Relaxed crystal structures

MnCo5Al6 (Cmmm), relaxed in r2SCAN:
{"group": "Cmmm", "cell": {"a": 4.011, "b": 12.053, "c": 5.843}, "sites": [["Mn", "2a", 0, 0, 0], ["Co", "2d", 0, 0, 0.5], ["Co", "4i", 0, 0.3372, 0], ["Co", "4j", 0, 0.334, 0.5], ["Al", "4l", 0, 0.5, 0.2656], ["Al", "8n", 0, 0.1712, 0.2563]]}

MnCo5Al6 (P4/mmm), relaxed in r2SCAN:
{"group": "P4/mmm", "cell": {"a": 2.852, "c": 17.228}, "sites": [["Mn", "1a", 0, 0, 0], ["Co", "2g", 0, 0, 0.1744], ["Co", "2g", 0, 0, 0.3375], ["Co", "1b", 0, 0, 0.5], ["Al", "2h", 0.5, 0.5, 0.0952], ["Al", "2h", 0.5, 0.5, 0.2564], ["Al", "2h", 0.5, 0.5, 0.4188]]}

TaMnB3 (Cmcm), relaxed in r2SCAN:
{"group": "Cmcm", "cell": {"a": 3.197, "b": 18.258, "c": 3.049}, "sites": [["Ta", "4c", 0, 0.0739, 0.25], ["Mn", "4c", 0, 0.7943, 0.25], ["B", "4c", 0, 0.3749, 0.25], ["B", "4c", 0, 0.4752, 0.25], ["B", "4c", 0, 0.677, 0.25]]}

TaMnB3 (Cmcm), no spin, relaxed in r2SCAN:
{"group": "Cmcm", "cell": {"a": 3.253, "b": 17.925, "c": 2.986}, "sites": [["Ta", "4c", 0, 0.0763, 0.25], ["Mn", "4c", 0, 0.7977, 0.25], ["B", "4c", 0, 0.3711, 0.25], ["B", "4c", 0, 0.4748, 0.25], ["B", "4c", 0, 0.682, 0.25]]}

TaB2 (P6/mmm), no spin, relaxed in r2SCAN:
{"group": "P6/mmm", "cell": {"a": 3.09, "c": 3.306}, "sites": [["Ta", "1a", 0, 0, 0], ["B", "2d", "1/3", "2/3", 0.5]]}

NbCo2B4 (Immm), relaxed in r2SCAN:
{"group": "Immm", "cell": {"a": 3.032, "b": 3.12, "c": 12.399}, "sites": [["Nb", "2a", 0, 0, 0], ["Co", "4j", 0.5, 0, 0.1867], ["B", "4i", 0, 0, 0.4239], ["B", "4j", 0.5, 0, 0.3476]]}

HfMnB3 (Cmcm), no spin, relaxed in r2SCAN:
{"group": "Cmcm", "cell": {"a": 3.374, "b": 18.052, "c": 3.021}, "sites": [["Hf", "4c", 0, 0.0766, 0.25], ["Mn", "4c", 0, 0.7948, 0.25], ["B", "4c", 0, 0.3704, 0.25], ["B", "4c", 0, 0.4751, 0.25], ["B", "4c", 0, 0.6808, 0.25]]}
